Relaxed point defects in CaLa2Te4 (P2/m)

Each is one defect in a periodic cell, named by the atoms that it adds and removes. Nearby atoms may have rearranged, and its site needn't be the most stable one. Unless it was free, the lattice is the bulk crystal's, which may come from another functional.

Ca in place of one Te atom (Ca9La16Te31, charge +4), loosely relaxed in r2SCAN+rVV10:
56
Lattice="5.3297 -9.1948 7.3358 5.3297 9.1948 7.3358 -5.1044 0 14.517" pbc="T T T"
Te 3.833 -2.227 5.389
Te 3.87 2.182 5.386
Ca 5.188 -4.55 7.213
Ca 1.435 2.364 7.358
Te 2.591 -4.445 9.002
Te -1.178 -2.27 9.038
Te -1.2 2.222 9.05
Te 2.659 0.012 9.085
Te 2.668 4.506 9.111
La 3.843 -6.722 10.624
La 3.967 6.7 10.825
La 4.023 -2.307 10.93
La 7.946 -0.051 10.949
La 4.095 2.224 11.049
La 0.046 -0.061 11.081
La 0.023 4.543 11.116
Te 5.346 -4.785 12.7
Te -2.593 -0.031 12.741
Te 5.37 4.634 12.731
Te 1.503 -6.948 12.788
Te 9.178 -2.404 12.839
Te 1.436 -2.34 12.84
Te 5.388 -0.111 12.777
Te 1.477 6.854 12.827
Te 1.433 2.246 12.859
Te 9.161 2.279 12.865
Ca 2.774 -4.622 14.6
Ca 2.935 -0.066 14.601
Ca 10.528 -0.059 14.581
Ca 2.85 4.558 14.62
Te 0.352 -0.038 16.256
Te 0.212 -4.645 16.366
Te 4.236 -2.401 16.414
Te 4.251 2.268 16.382
Te 0.227 4.531 16.352
Te 8.08 -0.094 16.531
La -2.238 -0.068 17.729
La 1.53 -2.362 18.205
La 1.595 2.273 18.176
La 1.454 6.847 18.237
La 1.393 -6.935 18.269
La 5.421 -0.049 18.316
La 5.377 4.604 18.316
Te 2.789 -0.038 20.041
Te 2.74 -4.656 20.104
Te 2.785 4.552 20.067
Ca 0.196 -0.051 21.77
Ca 0.199 4.518 21.754
Ca 7.875 -0.066 22.052
Te 1.487 -6.945 23.548
Te 1.499 6.85 23.548
Te 1.517 -2.33 23.55
Te 1.527 2.247 23.572
Te 5.444 -0.035 23.748
La 2.894 -4.616 25.308
La 2.883 4.553 25.396

Ca in place of one Te atom (Ca9La16Te31, charge +3, atomic moments summing to 0.2 μB), loosely relaxed in r2SCAN+rVV10:
56
Lattice="5.3297 -9.1948 7.3358 5.3297 9.1948 7.3358 -5.1044 0 14.517" pbc="T T T"
La 2.598 -0.05 3.851
Te -0.031 0.029 5.495
Te 3.928 -2.293 5.611
Te 3.909 2.296 5.611
Ca 5.225 -4.53 7.352
Ca 5.348 -0.007 7.393
Ca 5.349 4.596 7.393
Te 2.739 0.001 9.141
Te 2.737 4.587 9.14
Te 2.728 -4.639 9.166
La 0.113 -0.032 10.826
La 3.941 -6.9 11.046
La 4.011 -2.308 10.994
La 7.942 0.006 11.046
La 4.072 2.294 10.959
La 7.946 4.581 11.047
La 4.011 6.896 10.993
La 7.923 -4.558 11.184
Te 5.298 -4.636 12.831
Te 1.321 -2.284 12.814
Te -2.545 0.036 12.791
Te 5.327 -0.003 12.816
Te 1.353 2.291 12.803
Te 5.327 4.592 12.816
Te 9.254 -2.317 12.943
Te 9.276 2.294 12.967
Ca 2.682 -4.591 14.605
Ca 2.756 -0.023 14.595
Ca -1.205 2.294 14.584
Ca 2.755 4.608 14.594
Ca 10.553 -0.079 14.687
Te -3.724 -2.25 16.348
Te 4.098 -6.901 16.369
Te 0.14 -4.566 16.442
Te 4.093 -2.303 16.367
Te 0.078 0.033 16.419
Te 4.083 2.294 16.38
Te 0.078 4.551 16.421
Te 4.09 6.89 16.362
Te 8.058 0.033 16.503
La 1.424 -6.9 18.187
La 5.442 -4.579 18.163
La 1.469 -2.305 18.24
La 5.394 4.597 18.249
La 1.469 6.891 18.239
La 5.394 -0.008 18.251
La 1.494 2.293 18.319
Te 2.784 -4.644 20.129
Te 6.65 -2.325 20.149
Te 2.78 -0.044 20.061
Te 2.783 4.63 20.06
Te 6.65 2.294 20.166
Ca 8.011 -0.016 21.94
Te 1.627 2.295 23.646
Te 1.603 -2.356 23.683
Te 5.47 -0.038 23.781

La in place of one Te atom (Ca8La17Te31, charge +1), loosely relaxed in r2SCAN+rVV10:
56
Lattice="5.3297 -9.1948 7.3358 5.3297 9.1948 7.3358 -5.1044 0 14.517" pbc="T T T"
La 2.617 -4.459 3.66
La 2.637 4.528 3.678
Te 4 -2.211 5.601
Te 3.765 2.101 5.624
La 1.503 -0.408 6.424
Ca 5.301 4.523 7.298
Te -1.137 -2.159 8.891
Te -1.159 2.212 8.906
Te 2.754 -4.581 9.138
Te 2.783 4.608 9.168
Te 2.809 0.033 9.273
La 4.046 -6.9 10.904
La 4.14 6.96 10.886
La 0.066 0.026 10.989
La 4.071 -2.357 11.063
La 7.95 0.015 11.101
La 4.102 2.42 11.091
Te -2.552 0.022 12.679
Te 5.35 -4.694 12.83
Te 1.335 -2.32 12.798
Te 5.311 0.012 12.833
Te 1.35 2.353 12.802
Te 9.247 -2.344 12.879
Te 9.249 2.367 12.886
Te 5.375 4.773 12.894
Ca 2.7 -4.626 14.564
Ca 2.698 0.016 14.564
Ca 2.691 4.659 14.567
Te 4.128 -2.305 16.294
Te 0.124 -0.044 16.303
Te 4.065 2.332 16.316
Te 0.141 -4.585 16.376
Te 8.079 0.021 16.428
Te 0.125 4.618 16.377
La -2.537 -0.101 17.989
La 5.414 0.013 18.146
La 1.45 -6.873 18.192
La 5.433 -4.58 18.179
La 1.491 -2.278 18.162
La 1.38 2.258 18.164
La 5.396 4.612 18.184
La 1.46 6.894 18.214
Te 2.805 -4.578 19.979
Te 6.743 -2.262 20.045
Te 2.82 0.029 19.972
Te 2.767 4.547 19.954
Te 6.697 2.302 20.061
Ca 0.253 -4.586 21.852
Ca 0.423 0.019 21.92
Ca 7.806 0.026 21.932
Te 1.577 6.837 23.401
Te 1.577 -6.883 23.565
Te 1.601 -2.314 23.693
Te 1.613 2.332 23.698
Te 5.403 0.001 23.765
Ca 5.526 0.018 29.125

La in place of one Te atom (Ca8La17Te31, charge +3, atomic moments summing to 0.6 μB), relaxed in r2SCAN+rVV10:
56
Lattice="5.3297 -9.1948 7.3358 5.3297 9.1948 7.3358 -5.1044 0 14.517" pbc="T T T"
Te 3.84 -2.255 5.453
Ca 5.207 -4.594 7.254
La 1.359 2.241 7.251
Te -1.146 -2.275 9.018
Te 2.698 -4.607 9.117
Te 2.663 -0.026 9.083
Te -1.235 2.223 9.084
Te 2.656 4.499 9.072
La 3.981 -6.883 10.837
La 3.975 6.759 10.84
La 4.031 -2.34 10.94
La 4.089 2.243 11.028
La 0.035 -0.072 11.094
Te -2.597 -0.035 12.733
Te 5.356 4.634 12.722
Te 5.402 -4.666 12.765
Te 9.208 -2.39 12.818
Te 1.421 -2.348 12.847
Te 5.364 -0.089 12.764
Te 1.419 2.255 12.84
Te 1.448 6.866 12.819
Te 9.154 2.276 12.867
Ca 2.734 -4.632 14.6
Ca 2.859 -0.058 14.596
Ca 10.544 -0.047 14.589
Ca 2.845 4.574 14.591
Te 0.243 -0.034 16.288
Te 4.238 2.266 16.327
Te 0.229 4.555 16.307
Te 0.181 -4.65 16.364
Te 4.191 -2.391 16.393
Te 8.062 -0.065 16.491
La -2.341 -0.053 17.873
La 1.575 2.269 18.123
La 1.485 -2.339 18.189
La 1.473 6.861 18.189
La 1.396 -6.935 18.268
La 5.41 -0.045 18.276
La 5.415 4.575 18.276
La 5.353 -4.636 18.416
Te -1.161 2.245 19.919
Te 2.783 -0.024 20.012
Te 2.788 4.557 20.014
Te 2.729 -4.631 20.08
Te 6.764 2.244 20.134
Ca 0.231 -0.048 21.773
Ca 0.236 4.555 21.764
Ca 7.952 -0.056 21.988
Te 1.533 -6.931 23.542
Te 1.525 -2.321 23.54
Te 1.526 6.866 23.541
Te 1.541 2.255 23.574
Te 5.465 -0.021 23.722
La 2.925 -4.601 25.282
La 2.87 4.569 25.419
La 2.855 -0.05 25.459

La in place of one Te atom (Ca8La17Te31, charge +5), relaxed in r2SCAN+rVV10:
56
Lattice="5.3297 -9.1948 7.3358 5.3297 9.1948 7.3358 -5.1044 0 14.517" pbc="T T T"
Te 3.916 -2.213 5.397
Te 3.837 2.186 5.427
Ca 5.197 4.524 7.238
La 1.447 -2.378 7.379
Te 2.601 4.404 8.999
Te 2.69 -4.525 9.142
Te -1.211 -2.241 9.099
Te 2.675 -0.039 9.121
Te -1.156 2.226 9.053
La 3.819 6.717 10.583
La 3.993 -6.737 10.859
La 7.96 0.039 10.993
La 4.036 2.291 10.956
La 4.132 -2.252 11.126
La 0.02 -4.579 11.191
La 0.04 0.052 11.154
Te 5.353 4.789 12.71
Te 1.491 -6.888 12.849
Te 5.386 -4.678 12.769
Te -2.59 0.016 12.778
Te 5.4 0.109 12.811
Te 1.522 6.943 12.793
Te 1.443 -2.267 12.893
Te 9.151 -2.296 12.914
Te 1.444 2.336 12.86
Te 9.195 2.413 12.856
Ca 2.87 -4.593 14.639
Ca 2.943 0.069 14.62
Ca 10.539 0.057 14.598
Ca 2.74 4.61 14.63
Te 0.253 -4.555 16.348
Te 0.366 0.024 16.254
Te 4.279 -2.283 16.369
Te 4.235 2.41 16.437
Te 0.201 4.637 16.395
Te 8.07 0.11 16.513
La -2.195 0.062 17.725
La 1.623 -2.283 18.156
La 1.526 2.341 18.222
La 1.472 -6.861 18.251
La 5.392 -4.623 18.307
La 5.421 0.04 18.313
La 1.374 6.923 18.311
Te 2.808 0.016 20.049
Te 2.817 -4.554 20.071
Te 2.735 4.64 20.135
Ca 0.274 -4.548 21.781
Ca 0.258 0.032 21.794
Ca 7.839 0.047 22.088
Te 1.523 -6.866 23.572
Te 1.541 -2.264 23.618
Te 1.531 2.308 23.576
Te 1.502 6.942 23.579
Te 5.433 0.021 23.791
La 2.938 4.589 25.279
La 2.895 -4.574 25.44

La in place of one Te atom (Ca8La17Te31, charge +4, atomic moments summing to 0.2 μB), relaxed in r2SCAN+rVV10:
56
Lattice="5.3297 -9.1948 7.3358 5.3297 9.1948 7.3358 -5.1044 0 14.517" pbc="T T T"
Te 3.834 -2.249 5.449
Ca 5.199 -4.589 7.251
La 1.382 2.258 7.272
Te -1.148 -2.267 9.019
Te 2.681 -4.577 9.099
Te 2.669 -0.011 9.087
Te -1.229 2.233 9.077
Te 2.66 4.498 9.085
La 3.953 -6.873 10.775
La 4.034 -2.337 10.939
La 3.991 6.776 10.856
La 0.032 -0.076 11.104
La 4.097 2.244 11.06
Te -2.598 -0.027 12.733
Te 5.36 4.644 12.73
Te 5.387 -4.703 12.755
Te 1.423 -2.35 12.832
Te 9.205 -2.398 12.818
Te 5.37 -0.102 12.767
Te 1.411 2.254 12.846
Te 1.449 6.867 12.811
Te 9.146 2.274 12.872
Ca 2.723 -4.621 14.605
Ca 2.866 -0.067 14.597
Ca 10.54 -0.051 14.588
Ca 2.847 4.576 14.595
Te 0.251 -0.027 16.283
Te 4.249 2.265 16.328
Te 0.23 4.55 16.307
Te 0.177 -4.649 16.363
Te 4.194 -2.398 16.397
Te 8.055 -0.084 16.482
La -2.327 -0.067 17.852
La 1.591 2.269 18.117
La 1.483 -2.342 18.192
La 1.469 6.86 18.191
La 1.369 -6.936 18.268
La 5.412 -0.042 18.275
La 5.41 4.577 18.276
La 5.342 -4.621 18.45
Te -1.166 2.234 19.916
Te 2.788 -0.026 20.01
Te 2.79 4.554 20.016
Te 2.723 -4.644 20.084
Te 6.785 2.246 20.131
Ca 0.246 -0.056 21.77
Ca 0.25 4.557 21.759
Ca 7.938 -0.063 21.988
Te 1.536 -6.936 23.541
Te 1.53 -2.325 23.551
Te 1.532 2.256 23.579
Te 1.52 6.86 23.55
Te 5.462 -0.022 23.716
La 2.932 -4.596 25.273
La 2.873 4.564 25.421
La 2.856 -0.047 25.458

Ca in place of one La atom (Ca17La31Te64, charge -1), relaxed in r2SCAN+rVV10:
112
Lattice="5.1044 9.1948 -14.517 -5.1044 9.1948 14.517 10.6594 0 14.6716" pbc="T T T"
La 3.87 6.924 -10.878
La 3.87 11.465 -10.879
Te 5.142 9.195 -9.055
Ca 2.572 9.195 -7.282
Te 3.934 6.893 -5.478
Te 3.933 11.497 -5.478
Te 7.833 9.196 -5.374
La 1.277 2.298 -3.625
La 5.215 4.598 -3.592
La 9.155 6.897 -3.559
La 5.211 9.197 -3.591
Te 2.592 4.6 -1.807
Te 2.586 9.196 -1.8
Te 2.593 13.791 -1.807
Te 6.496 6.897 -1.697
Te 10.469 9.195 -1.728
Te 6.496 11.495 -1.696
Ca 0.026 0.001 0.034
Ca 0.007 4.58 0.023
Ca -0.001 9.195 0.015
Ca 0.007 13.809 0.022
Ca 7.88 9.195 0.081
Te 1.389 2.295 1.769
Te 1.385 6.894 1.778
Te 9.266 6.897 1.845
Te 1.385 11.495 1.778
Te 9.265 11.491 1.846
Te 1.389 16.094 1.77
Te 5.291 4.602 1.868
Te 5.292 9.195 1.878
Te 5.292 13.785 1.87
Te 13.172 9.194 1.954
La -1.273 6.886 3.63
La -1.273 11.503 3.63
Ca 2.664 0.001 3.667
La 2.663 4.545 3.664
La 10.546 4.597 3.743
La 6.602 6.886 3.703
La 2.663 9.195 3.665
La 10.555 9.194 3.742
La 6.602 11.501 3.708
La 2.665 13.845 3.665
Te 0.037 4.602 5.463
Te 7.917 4.59 5.521
Te 0.038 9.195 5.456
Te 7.921 9.193 5.525
Te 0.039 13.788 5.464
Te 7.918 13.8 5.522
Te 3.939 2.296 5.561
Te 3.942 6.894 5.552
Te 11.828 6.896 5.633
Te 3.942 11.495 5.553
Te 11.828 11.493 5.632
Te 3.94 16.094 5.562
Ca 5.301 0.001 7.299
Ca 5.319 4.58 7.31
Ca 5.327 9.194 7.317
Ca 5.319 13.809 7.31
Ca 13.212 4.603 7.402
Te -1.17 6.896 9.03
Te -1.168 11.493 9.03
Te 6.712 2.295 9.11
Te 2.734 4.598 9.14
Te 6.714 6.895 9.102
Te 2.74 9.194 9.132
Te 6.714 11.495 9.103
Te 2.734 13.791 9.14
Te 6.712 16.095 9.109
Te 10.621 4.597 9.214
Te 10.623 9.195 9.212
Te 10.621 13.793 9.214
La 0.111 4.598 10.924
La -3.828 6.897 10.893
La 0.116 9.194 10.924
La 7.993 0 11.002
La 4.051 2.3 10.959
La 7.994 4.594 11.001
La 4.055 6.896 10.959
La 11.931 6.897 11.044
La 7.993 9.195 11.001
La 4.054 11.494 10.959
La 11.93 11.495 11.044
La 7.994 13.797 11.001
Te -2.504 9.195 12.708
Te 5.367 4.598 12.79
Te 1.394 6.893 12.811
Te 5.364 9.196 12.789
Te 1.393 11.497 12.811
Te 5.366 13.793 12.789
Te 9.275 2.296 12.894
Te 9.272 6.895 12.901
Te 9.271 11.495 12.9
Te 9.274 16.095 12.895
Ca 2.777 4.603 14.602
Ca 2.757 9.195 14.613
Ca 2.777 13.787 14.601
Te 4.16 6.897 16.371
Te 0.186 9.194 16.386
Te 4.161 11.492 16.37
Te 8.07 4.59 16.484
Te 8.068 9.195 16.482
Te 8.071 13.798 16.483
La 1.459 6.924 18.21
La 1.459 11.465 18.209
La 5.441 4.597 18.26
La 5.432 9.195 18.263
Te 2.816 9.196 20.051
Te 6.722 6.897 20.159
Te 6.722 11.493 20.159
Ca 8.106 4.592 21.919
Ca 8.107 9.195 21.923
Te 5.518 9.195 23.733
